Relaxed structures from a DFT study of interstitial H in amorphous In-Ga-Zn oxide (In:Ga:Zn = 1:1:2)

They can include metastable forms and reference structures, such as a clean host or a free molecule. Learned potentials proposed many of the starting structures, and made any amorphous part.

A periodic cell (Ga18HIn18O90Zn36, charge +1), relaxed in r2SCAN:
163
Lattice="12.7268 0 0 0 12.7268 0 0 0 12.7268" pbc="T T T"
In 4.468 2.446 0.406
O 4.508 0.307 0.514
Zn 10.932 10.066 0.625
Ga 10.578 2.425 0.71
O 11.163 0.457 0.905
Zn 7.835 0.967 0.873
Ga 2.085 4.966 0.862
In 5.623 5.8 0.932
O 3.494 6.183 0.926
O 7.829 5.024 1.025
Zn 0.518 0.295 1.079
Ga 9.627 5.56 1.091
O 12.261 8.633 1.065
O 1.196 11.286 1.195
O 10.899 4.209 1.282
Zn 8.03 10.872 1.281
O 0.622 2.118 1.576
O 6.418 1.985 1.722
Zn 2.599 7.831 1.68
In 5.263 9.606 2.074
O 8.672 12.476 2.247
O 5.811 7.635 2.327
Zn 7.136 3.679 2.427
O 10.835 10.786 2.394
O 6.174 11.406 2.391
O 3.827 2.418 2.51
O 1.52 4.599 2.54
In 4.991 0.529 2.605
O 9.374 6.609 2.554
O 8.231 9.387 2.616
Ga 10.523 12.68 2.605
O 10.481 2.057 2.717
O 3.301 9.723 2.676
Ga 2.159 11.192 2.714
In 12.363 3.684 2.803
O 5.635 4.905 2.853
Zn 7.728 7.516 2.876
Zn 1.986 1.926 3.044
Zn 12.67 8.756 2.963
O 2.876 0.044 3.273
O 1.595 7.681 3.331
Ga 9.831 9.743 3.529
O 12.004 5.458 3.939
Ga 10.56 6.605 3.925
O 11.022 8.387 3.938
O 0.915 10.417 3.946
O 8.197 3.787 4.015
Ga 9.432 2.489 4.145
In 4.357 3.656 4.104
Zn 1.582 5.82 4.072
In 7.433 11.839 4.13
In 5.12 6.676 4.227
O 11.536 12.712 4.18
O 0.692 2.64 4.425
O 5.651 0.459 4.608
O 8.359 0.986 4.636
O 3.506 5.482 4.601
In 2.508 9.117 4.742
O 7.137 6.955 4.793
O 9.134 10.71 4.934
O 4.442 8.438 5.119
Ga 12.522 11.437 5.071
Zn 3.644 0.167 5.232
O 6.533 10.326 5.29
Zn 12.133 1.513 5.352
Zn 6.793 1.94 5.426
Zn 7.896 5.137 5.397
O 9.785 5.891 5.402
O 3.361 2.129 5.51
O 5.823 3.577 5.622
Zn 7.456 8.707 5.572
O 3.453 11.01 5.61
O 10.435 2.518 5.725
Zn 11.873 5.273 5.926
O 1.149 5.215 5.985
O 11.735 10.096 6.045
Ga 4.914 10.022 6.056
O 0.661 12.694 6.114
Zn 9.338 0.845 6.296
In 1.757 3.256 6.333
O 1.591 8.327 6.407
Ga 12.646 8.789 6.95
In 9.856 10.41 6.947
Zn 4.72 2.822 7.043
O 11.64 7.246 7.01
O 8.733 8.624 7.007
Zn 2.059 6.541 7.066
Zn 9.591 6.757 7.081
O 7.956 1.924 7.173
O 10.383 12.357 7.188
Zn 9.567 3.491 7.429
O 8.289 5.03 7.398
O 0.344 2.25 7.563
O 11.343 4.643 7.672
O 3.891 6.557 7.662
Ga 0.735 0.47 7.848
O 5.247 9.63 7.813
O 5.308 1.162 7.946
O 3.178 3.612 7.951
Ga 7.091 1.084 8.545
Ga 11.774 6.285 8.645
Zn 4.934 7.884 8.573
O 0.138 9.57 8.601
Ga 3.951 5.112 8.732
Zn 10.528 0.421 8.848
O 2.259 0.085 8.886
O 5.67 4.392 8.95
Ga 7.277 5.326 8.928
O 0.96 6.573 8.866
O 7.451 12.026 8.888
O 10.211 2.379 9.015
O 6.771 7.113 8.975
O 9.936 6.976 9.13
In 8.398 8.411 9.109
Zn 5.986 10.798 9.055
In 12.062 3.309 9.241
O 9.777 10.07 9.274
O 12.44 12.642 9.344
In 4.129 0.592 9.497
In 1.577 8.489 9.634
O 3.636 8.349 10.087
Zn 11.537 9.67 10.068
O 7.202 1.921 10.175
O 11.718 5.242 10.222
O 7.148 9.633 10.334
Ga 1.287 12.17 10.346
O 1.026 3.391 10.398
O 8.26 4.707 10.43
O 3.184 5.386 10.416
Zn 5.814 3.22 10.464
O 4.823 11.627 10.529
O 9.716 0.185 10.606
Zn 9.081 2.151 10.643
Zn 1.019 5.448 10.608
Zn 2.896 3.459 10.695
Zn 9.884 5.737 10.72
In 8.481 11.278 10.665
O 1.915 10.529 10.782
O 4.228 2.103 10.861
O 12.695 8.314 11.046
Zn 3.68 9.866 11.394
In 11.537 0.209 11.568
Zn 3.626 6.929 11.642
Zn 6.204 8.617 11.567
O 11.791 10.839 11.723
O 0.96 0.527 11.793
O 11.501 2.353 11.776
O 5.598 6.981 11.985
Zn 7.677 3.972 12.148
Zn 0.749 2.57 12.217
O 5.692 3.965 12.349
Ga 5.533 11.883 12.268
O 10.168 6.617 12.422
H 8.995 8.977 12.44
O 7.363 12.089 12.404
O 0.877 5.829 12.504
Zn 12.089 7.038 12.497
In 0.853 9.724 12.501
O 9.116 9.936 12.507
O 8.847 2.377 12.65
O 2.603 3.407 12.709
O 2.647 8.609 12.66
O 5.256 10.045 12.689

A periodic cell (Ga18HIn18O90Zn36, charge +1), relaxed in HSE06:
163
Lattice="12.7268 0 0 0 12.7268 0 0 0 12.7268" pbc="T T T"
In 4.465 2.45 0.406
O 4.529 0.323 0.512
Zn 10.945 10.077 0.619
Ga 10.568 2.409 0.739
Ga 2.091 4.967 0.849
O 11.169 0.435 0.918
Zn 7.828 0.96 0.878
In 5.618 5.793 0.929
O 3.496 6.181 0.907
O 7.839 5.019 1.023
Zn 0.51 0.296 1.074
Ga 9.633 5.548 1.101
O 12.277 8.651 1.061
O 1.208 11.291 1.198
O 10.89 4.186 1.325
Zn 8.037 10.868 1.271
O 0.618 2.122 1.588
O 6.421 1.985 1.732
Zn 2.61 7.832 1.67
In 5.259 9.617 2.076
O 5.793 7.652 2.328
O 8.661 12.459 2.254
Zn 7.143 3.689 2.429
O 10.818 10.782 2.391
O 6.165 11.407 2.389
O 3.839 2.431 2.509
O 1.524 4.62 2.528
In 5 0.543 2.596
O 9.368 6.59 2.561
O 8.233 9.371 2.586
Ga 10.508 12.671 2.61
O 10.44 2.017 2.715
O 3.311 9.736 2.682
Ga 2.166 11.195 2.714
In 12.388 3.707 2.797
O 5.645 4.921 2.844
Zn 7.719 7.509 2.863
Zn 1.994 1.934 3.044
Zn 12.676 8.759 2.962
O 2.886 0.049 3.256
O 1.606 7.696 3.325
Ga 9.821 9.729 3.509
O 12.002 5.462 3.935
Ga 10.561 6.605 3.919
O 11.019 8.384 3.915
O 0.923 10.429 3.95
O 8.183 3.755 4.041
Ga 9.416 2.457 4.15
In 4.37 3.668 4.093
Zn 1.611 5.834 4.063
In 7.417 11.827 4.124
In 5.129 6.698 4.223
O 11.518 12.688 4.187
O 0.678 2.654 4.417
O 5.643 0.454 4.591
O 8.349 0.95 4.645
O 3.535 5.49 4.574
In 2.507 9.124 4.738
O 7.136 6.975 4.784
O 9.091 10.635 4.934
O 4.423 8.433 5.126
Ga 12.522 11.433 5.076
Zn 3.652 0.161 5.207
Zn 12.129 1.505 5.323
O 6.503 10.327 5.268
Zn 6.793 1.929 5.425
Zn 7.921 5.158 5.385
O 9.791 5.911 5.401
O 3.335 2.134 5.491
O 5.795 3.543 5.613
Zn 7.488 8.743 5.556
O 3.446 11.004 5.611
O 10.423 2.489 5.722
Zn 11.898 5.307 5.924
O 1.172 5.221 5.975
Ga 4.902 10.013 6.057
O 11.74 10.095 6.055
O 0.633 12.7 6.123
Zn 9.323 0.842 6.311
In 1.759 3.266 6.32
O 1.583 8.329 6.385
In 9.861 10.388 6.936
Zn 4.689 2.792 7.028
O 11.648 7.251 7.015
O 8.733 8.625 7.02
Ga 12.655 8.79 6.958
Zn 2.061 6.557 7.073
Zn 9.594 6.754 7.091
O 7.943 1.918 7.181
O 10.321 12.326 7.21
Zn 9.567 3.488 7.433
O 8.291 5.033 7.401
O 0.378 2.263 7.565
O 11.351 4.65 7.657
O 3.888 6.559 7.678
Ga 0.754 0.485 7.848
O 5.244 9.638 7.811
O 3.176 3.625 7.933
O 5.295 1.161 7.974
Ga 7.081 1.09 8.557
Ga 11.776 6.288 8.643
Zn 4.939 7.888 8.567
O 0.152 9.558 8.607
Ga 3.955 5.106 8.728
O 2.26 0.092 8.902
Zn 10.548 0.412 8.85
Ga 7.282 5.333 8.933
O 0.955 6.588 8.871
O 7.431 12.037 8.916
O 10.239 2.375 9.014
O 5.673 4.413 8.968
O 6.785 7.12 8.979
O 9.944 6.986 9.134
In 8.404 8.412 9.112
Zn 5.981 10.794 9.069
In 12.076 3.32 9.204
O 9.773 10.06 9.281
O 12.448 12.649 9.327
In 4.121 0.59 9.517
In 1.573 8.487 9.655
O 3.625 8.351 10.092
Zn 11.542 9.678 10.068
O 7.219 1.944 10.171
O 11.719 5.229 10.199
O 7.159 9.626 10.338
Ga 1.268 12.17 10.344
O 1.008 3.381 10.397
O 8.26 4.724 10.437
O 3.18 5.378 10.407
Zn 5.81 3.22 10.462
O 4.816 11.634 10.54
O 9.725 0.169 10.607
Zn 9.101 2.135 10.649
Zn 1.009 5.438 10.605
Zn 2.88 3.459 10.703
Zn 9.893 5.742 10.72
In 8.479 11.277 10.652
O 1.907 10.54 10.783
O 4.224 2.109 10.858
O 12.704 8.327 11.056
Zn 3.667 9.87 11.398
In 11.525 0.212 11.585
Zn 3.649 6.922 11.626
Zn 6.212 8.629 11.589
O 11.809 10.853 11.72
O 0.938 0.524 11.788
O 11.484 2.338 11.813
O 5.614 6.984 12.003
Zn 7.681 3.968 12.149
Zn 0.73 2.567 12.217
Ga 5.536 11.882 12.271
O 5.693 3.956 12.361
O 10.19 6.59 12.435
H 9.01 8.989 12.435
O 7.362 12.08 12.396
O 0.874 5.819 12.501
Zn 12.104 7.054 12.507
In 0.86 9.74 12.503
O 9.132 9.944 12.495
O 8.848 2.368 12.658
O 2.602 3.4 12.713
O 2.641 8.627 12.662
O 5.256 10.049 12.696

A periodic cell (Ga18HIn18O90Zn36, charge -1), relaxed in r2SCAN:
163
Lattice="12.7268 0 0 0 12.7268 0 0 0 12.7268" pbc="T T T"
In 4.474 2.472 0.429
O 4.422 0.369 0.525
Zn 10.847 9.959 0.579
Ga 10.556 2.378 0.746
H 7.08 9.173 0.792
O 11.196 0.398 0.915
Zn 7.803 0.872 0.877
Ga 2.097 4.971 0.858
In 5.65 5.84 0.922
O 3.507 6.173 0.927
O 7.831 5.009 1.024
Zn 0.529 0.265 1.073
Ga 9.623 5.538 1.121
O 12.255 8.616 1.057
Zn 8.089 10.671 1.221
O 1.243 11.266 1.188
O 10.872 4.163 1.344
O 0.631 2.096 1.588
O 6.421 1.964 1.73
Zn 2.609 7.831 1.675
In 5.295 9.59 1.918
O 8.671 12.348 2.214
Zn 7.132 3.66 2.419
O 5.781 7.612 2.398
O 10.9 10.698 2.428
O 6.11 11.4 2.428
O 3.824 2.41 2.528
O 1.522 4.613 2.538
O 9.367 6.643 2.548
In 4.992 0.507 2.606
Ga 10.52 12.583 2.581
O 10.441 1.967 2.695
O 3.348 9.689 2.675
Ga 2.204 11.158 2.703
In 12.383 3.677 2.798
O 5.629 4.881 2.83
Zn 7.719 7.563 2.911
Zn 12.67 8.778 2.95
O 8.243 9.432 2.946
Zn 1.992 1.888 3.048
O 2.875 0.023 3.291
O 1.606 7.677 3.333
Ga 9.912 9.765 3.676
O 11.986 5.441 3.937
Ga 10.544 6.598 3.929
O 0.95 10.403 3.949
O 8.246 3.804 3.966
O 11.075 8.357 4.001
Ga 9.405 2.443 4.114
In 4.385 3.642 4.105
Zn 1.596 5.823 4.073
In 7.459 11.729 4.077
O 11.575 12.691 4.141
In 5.113 6.674 4.242
O 0.697 2.63 4.421
O 5.63 0.43 4.625
O 8.327 0.947 4.584
O 3.516 5.457 4.621
In 2.543 9.109 4.744
O 7.123 6.91 4.829
O 9.242 10.85 5.022
Ga 12.54 11.423 5.061
Zn 3.672 0.154 5.237
O 4.454 8.418 5.198
Zn 12.125 1.492 5.321
Zn 7.881 5.089 5.396
O 9.765 5.887 5.405
O 6.59 10.332 5.403
Zn 6.771 1.844 5.457
O 3.377 2.133 5.513
O 5.879 3.553 5.604
Zn 7.442 8.659 5.601
O 3.475 10.995 5.631
O 10.421 2.47 5.691
Zn 11.866 5.276 5.918
O 1.15 5.207 5.976
O 11.74 10.095 6.044
Ga 4.941 10.019 6.101
O 0.67 12.691 6.101
Zn 9.344 0.734 6.209
In 1.766 3.248 6.321
O 1.581 8.304 6.386
Ga 12.633 8.763 6.924
Zn 4.759 2.865 7.047
O 11.63 7.221 6.997
O 8.735 8.614 7.026
In 9.872 10.415 7.026
O 7.989 1.833 7.147
Zn 2.066 6.531 7.065
Zn 9.556 6.751 7.085
O 10.454 12.375 7.189
Zn 9.562 3.421 7.399
O 8.292 4.962 7.39
O 0.348 2.249 7.549
O 11.34 4.618 7.648
O 3.894 6.544 7.665
Ga 0.701 0.46 7.838
O 5.34 1.178 7.905
O 3.184 3.607 7.944
O 5.236 9.633 7.863
Ga 7.116 1.031 8.545
Ga 11.751 6.262 8.632
Zn 4.951 7.873 8.6
O 0.101 9.531 8.583
Ga 3.946 5.108 8.743
O 2.226 0.082 8.869
Zn 10.491 0.424 8.854
O 5.665 4.375 8.928
Ga 7.283 5.301 8.912
O 0.944 6.532 8.85
O 6.783 7.08 8.896
O 7.494 11.993 8.915
O 10.21 2.388 9.023
O 9.912 6.949 9.123
Zn 6.009 10.774 9.13
In 12.067 3.297 9.218
In 8.373 8.414 9.16
O 9.787 10.056 9.248
O 12.424 12.649 9.338
In 4.094 0.644 9.418
In 1.534 8.459 9.623
O 3.578 8.308 10.039
O 7.224 1.949 10.129
Zn 11.513 9.652 10.084
O 11.71 5.212 10.2
Ga 1.261 12.147 10.341
O 1.021 3.372 10.398
O 8.238 4.707 10.439
O 3.19 5.383 10.427
O 7.122 9.6 10.387
O 4.786 11.712 10.442
Zn 5.821 3.211 10.457
O 9.712 0.192 10.602
Zn 1.006 5.436 10.606
Zn 9.085 2.127 10.667
Zn 2.891 3.462 10.718
Zn 9.876 5.714 10.72
O 1.897 10.499 10.733
O 4.228 2.115 10.832
In 8.487 11.25 10.782
O 12.667 8.271 11.035
Zn 3.651 9.821 11.311
In 11.518 0.17 11.581
Zn 3.689 6.964 11.624
O 11.894 10.834 11.677
O 0.959 0.519 11.786
O 11.489 2.327 11.821
O 5.619 7.104 12.026
Zn 6.486 8.773 12.01
Zn 0.736 2.55 12.222
Zn 7.683 3.938 12.158
Ga 5.413 11.971 12.206
O 5.694 3.974 12.338
O 7.22 12.177 12.347
O 10.218 6.507 12.431
O 9.206 10.186 12.447
O 0.849 5.768 12.504
Zn 12.094 7.019 12.508
In 0.846 9.713 12.491
O 2.591 8.544 12.634
O 4.985 10.198 12.626
O 8.829 2.337 12.674
O 2.599 3.399 12.72

A periodic cell (Ga18HIn18O90Zn36, charge -1), relaxed in HSE06:
163
Lattice="12.7268 0 0 0 12.7268 0 0 0 12.7268" pbc="T T T"
O 2.601 3.395 -0.001
In 4.473 2.475 0.434
O 4.445 0.384 0.524
Zn 10.852 9.973 0.568
Ga 10.542 2.36 0.773
Ga 2.108 4.976 0.845
H 7.067 9.165 0.808
O 11.203 0.375 0.925
Zn 7.793 0.866 0.882
In 5.644 5.835 0.921
O 3.51 6.179 0.911
O 7.84 5.004 1.025
Zn 0.523 0.268 1.07
Ga 9.631 5.52 1.134
O 12.267 8.633 1.051
Zn 8.102 10.665 1.209
O 1.253 11.271 1.187
O 10.861 4.133 1.4
O 0.624 2.104 1.601
O 6.422 1.961 1.745
Zn 2.629 7.843 1.668
In 5.304 9.599 1.916
O 8.653 12.326 2.22
Zn 7.135 3.669 2.42
O 5.77 7.621 2.393
O 10.878 10.695 2.419
O 6.09 11.404 2.443
O 3.832 2.42 2.531
O 1.538 4.638 2.528
In 4.998 0.516 2.604
O 9.368 6.626 2.553
Ga 10.5 12.575 2.583
O 10.366 1.907 2.684
O 3.36 9.696 2.668
Ga 2.214 11.157 2.696
In 12.418 3.715 2.793
O 5.633 4.89 2.818
Zn 7.716 7.556 2.896
Zn 12.676 8.779 2.946
O 8.241 9.418 2.932
Zn 1.996 1.895 3.052
O 2.878 0.025 3.273
O 1.619 7.696 3.326
Ga 9.902 9.758 3.662
O 11.994 5.459 3.932
Ga 10.55 6.604 3.924
O 0.96 10.413 3.947
O 8.226 3.77 3.992
O 11.073 8.361 3.983
Ga 9.38 2.406 4.12
In 4.392 3.654 4.095
Zn 1.629 5.844 4.067
In 7.448 11.713 4.073
O 11.566 12.668 4.137
In 5.122 6.695 4.234
O 0.677 2.647 4.412
O 5.609 0.428 4.617
O 8.306 0.911 4.6
O 3.546 5.469 4.6
In 2.546 9.117 4.739
O 7.121 6.92 4.82
O 9.22 10.802 5.025
Ga 12.543 11.42 5.062
Zn 3.666 0.146 5.215
O 4.444 8.42 5.193
Zn 12.115 1.483 5.287
Zn 7.911 5.11 5.384
O 9.778 5.905 5.403
O 6.574 10.329 5.388
Zn 6.761 1.83 5.459
O 3.342 2.139 5.497
O 5.843 3.518 5.598
Zn 7.461 8.676 5.596
O 3.466 10.987 5.63
O 10.405 2.44 5.684
Zn 11.893 5.313 5.916
O 1.174 5.215 5.967
Ga 4.934 10.016 6.098
O 11.753 10.095 6.054
O 0.647 12.698 6.105
Zn 9.321 0.733 6.232
In 1.761 3.259 6.313
O 1.58 8.304 6.363
Ga 12.65 8.766 6.931
Zn 4.718 2.831 7.029
O 11.642 7.227 7.002
O 8.741 8.612 7.031
In 9.883 10.397 7.017
Zn 2.071 6.546 7.073
Zn 9.563 6.749 7.094
O 7.972 1.83 7.16
O 10.408 12.35 7.204
Zn 9.562 3.419 7.406
O 8.296 4.968 7.393
O 0.379 2.26 7.554
O 11.351 4.625 7.635
O 3.894 6.548 7.681
Ga 0.72 0.473 7.835
O 5.325 1.178 7.936
O 3.18 3.624 7.928
O 5.238 9.644 7.857
Ga 7.104 1.039 8.561
Ga 11.757 6.266 8.63
Zn 4.956 7.882 8.592
O 0.124 9.521 8.588
Ga 3.951 5.104 8.741
O 2.228 0.089 8.882
Zn 10.514 0.417 8.856
Ga 7.289 5.31 8.918
O 0.942 6.549 8.856
O 6.801 7.09 8.895
O 7.479 12.008 8.943
O 10.236 2.385 9.024
O 5.669 4.399 8.952
O 9.926 6.961 9.129
Zn 6.008 10.774 9.139
In 12.08 3.308 9.185
In 8.384 8.417 9.155
O 9.788 10.047 9.238
O 12.434 12.652 9.321
In 4.088 0.639 9.44
In 1.535 8.457 9.646
O 3.571 8.313 10.043
O 7.237 1.972 10.13
Zn 11.522 9.663 10.076
O 11.713 5.202 10.179
Ga 1.245 12.148 10.339
O 1.004 3.363 10.4
O 8.239 4.726 10.446
O 3.184 5.376 10.42
O 7.137 9.594 10.381
Zn 5.814 3.212 10.457
O 4.787 11.719 10.451
O 9.723 0.177 10.603
Zn 0.998 5.426 10.604
Zn 9.1 2.109 10.672
Zn 2.875 3.462 10.726
Zn 9.887 5.72 10.72
O 1.892 10.512 10.74
O 4.221 2.121 10.826
In 8.486 11.248 10.778
O 12.673 8.283 11.041
Zn 3.638 9.822 11.325
In 11.508 0.173 11.597
Zn 3.704 6.959 11.612
O 11.903 10.845 11.67
O 0.937 0.518 11.781
O 11.472 2.314 11.858
O 5.628 7.097 12.038
Zn 6.489 8.769 11.999
Zn 0.716 2.549 12.223
Zn 7.687 3.94 12.158
Ga 5.418 11.966 12.211
O 7.221 12.171 12.343
O 5.695 3.963 12.353
O 10.246 6.469 12.447
O 9.208 10.18 12.429
O 0.847 5.758 12.504
Zn 12.109 7.032 12.516
In 0.847 9.728 12.491
O 2.577 8.553 12.627
O 4.988 10.196 12.629
O 8.828 2.33 12.679

A periodic cell (Ga18HIn18O90Zn36, charge +1), relaxed in r2SCAN:
163
Lattice="12.7268 0 0 0 12.7268 0 0 0 12.7268" pbc="T T T"
In 4.46 2.452 0.421
O 4.447 0.313 0.542
Zn 10.755 9.981 0.521
Ga 10.61 2.406 0.706
Zn 7.811 1.052 0.843
O 11.179 0.457 0.906
Ga 2.081 4.968 0.865
In 5.618 5.799 0.947
O 3.5 6.176 0.934
O 12.188 8.636 1.034
Zn 0.541 0.268 1.067
O 7.833 5.013 1.056
Ga 9.649 5.509 1.102
Zn 7.999 11.096 1.134
O 1.222 11.262 1.192
O 10.932 4.176 1.295
O 0.646 2.086 1.578
O 6.391 2.002 1.737
Zn 2.622 7.83 1.673
H 8.746 8.888 1.652
In 5.297 9.602 2.088
O 6.268 11.389 2.325
O 8.67 12.544 2.262
Zn 7.138 3.678 2.45
O 5.828 7.629 2.392
O 10.805 10.759 2.355
O 3.83 2.41 2.53
O 1.505 4.594 2.538
O 8.388 9.16 2.518
In 4.995 0.516 2.602
O 9.395 6.557 2.572
Ga 10.534 12.656 2.589
O 10.516 2.043 2.738
O 3.335 9.709 2.699
Ga 2.18 11.172 2.712
In 12.373 3.639 2.818
O 5.646 4.915 2.881
Zn 12.689 8.72 2.899
Zn 1.997 1.897 3.047
Zn 7.683 7.25 3.002
O 2.898 0.02 3.286
O 1.6 7.661 3.313
Ga 9.945 9.721 3.577
O 11.082 8.33 3.937
O 0.915 10.404 3.934
O 8.196 3.737 4.039
O 12.001 5.402 3.978
Ga 10.571 6.558 3.955
In 4.375 3.631 4.122
Zn 1.568 5.797 4.079
In 7.439 11.842 4.116
Ga 9.447 2.451 4.155
O 11.514 12.667 4.187
In 5.069 6.662 4.279
O 0.716 2.604 4.436
O 5.671 0.429 4.598
O 3.484 5.43 4.622
O 8.376 0.947 4.675
In 2.476 9.104 4.747
O 7.088 6.901 4.874
O 9.051 10.567 4.923
O 6.435 10.179 4.997
Ga 12.526 11.411 5.076
Zn 3.648 0.152 5.249
O 4.355 8.368 5.207
Zn 12.138 1.484 5.346
Zn 6.807 1.92 5.444
O 9.732 5.879 5.407
O 3.396 2.11 5.535
Zn 7.849 5.058 5.455
O 5.855 3.576 5.636
Zn 7.457 8.701 5.604
O 3.461 10.996 5.621
O 10.45 2.494 5.735
O 1.152 5.194 6
Zn 11.879 5.229 5.951
Ga 4.919 9.982 6.012
O 11.702 10.063 6.017
O 0.658 12.669 6.115
Zn 9.352 0.85 6.343
In 1.779 3.24 6.343
O 1.556 8.3 6.395
Ga 12.616 8.758 6.941
O 11.62 7.212 7.006
O 8.712 8.605 7.032
In 9.852 10.375 6.989
Zn 4.755 2.843 7.079
Zn 2.064 6.532 7.069
Zn 9.57 6.728 7.098
O 7.957 1.92 7.188
O 10.389 12.319 7.181
O 8.288 4.998 7.426
Zn 9.573 3.471 7.459
O 0.358 2.238 7.565
O 11.336 4.616 7.685
O 3.896 6.57 7.67
O 5.391 9.624 7.744
Ga 0.729 0.457 7.847
O 5.327 1.164 7.952
O 3.19 3.619 7.96
Ga 7.107 1.073 8.575
Zn 4.957 7.909 8.562
O 0.124 9.55 8.582
Ga 3.954 5.127 8.741
Ga 11.772 6.265 8.65
O 2.256 0.065 8.875
Zn 10.511 0.363 8.86
O 5.665 4.383 8.948
Ga 7.271 5.319 8.944
O 0.959 6.559 8.862
O 7.485 12.028 8.922
O 10.226 2.341 9.015
O 6.771 7.101 8.978
O 9.938 6.961 9.135
Zn 6.008 10.807 9.063
In 8.395 8.398 9.152
In 12.07 3.28 9.257
O 9.783 10.05 9.264
O 12.438 12.621 9.338
In 4.116 0.602 9.481
In 1.573 8.482 9.627
O 3.639 8.358 10.062
Zn 11.529 9.636 10.06
O 7.225 1.966 10.17
O 11.726 5.217 10.222
O 7.124 9.641 10.313
Ga 1.287 12.142 10.335
O 1.046 3.382 10.398
O 8.254 4.725 10.445
O 3.203 5.398 10.431
Zn 5.813 3.221 10.475
O 4.779 11.623 10.507
O 9.717 0.168 10.617
Zn 1.024 5.443 10.607
Zn 9.098 2.124 10.654
Zn 2.913 3.471 10.706
Zn 9.893 5.726 10.725
O 1.901 10.501 10.778
In 8.503 11.231 10.767
O 4.233 2.097 10.869
O 12.691 8.287 11.031
Zn 3.682 9.849 11.397
In 11.539 0.176 11.569
Zn 3.66 6.955 11.635
Zn 6.327 8.668 11.677
O 11.778 10.81 11.707
O 0.967 0.499 11.785
O 11.523 2.329 11.766
Zn 7.68 3.996 12.149
O 5.617 7.05 12.054
Zn 0.767 2.545 12.21
Ga 5.468 11.924 12.243
O 7.257 12.295 12.316
O 5.691 3.974 12.36
O 10.2 6.54 12.438
O 0.889 5.83 12.5
Zn 12.089 7.019 12.491
In 0.812 9.713 12.499
O 8.953 10.067 12.565
O 8.876 2.415 12.651
O 2.604 3.407 12.716
O 2.631 8.607 12.657
O 5.249 10.081 12.702
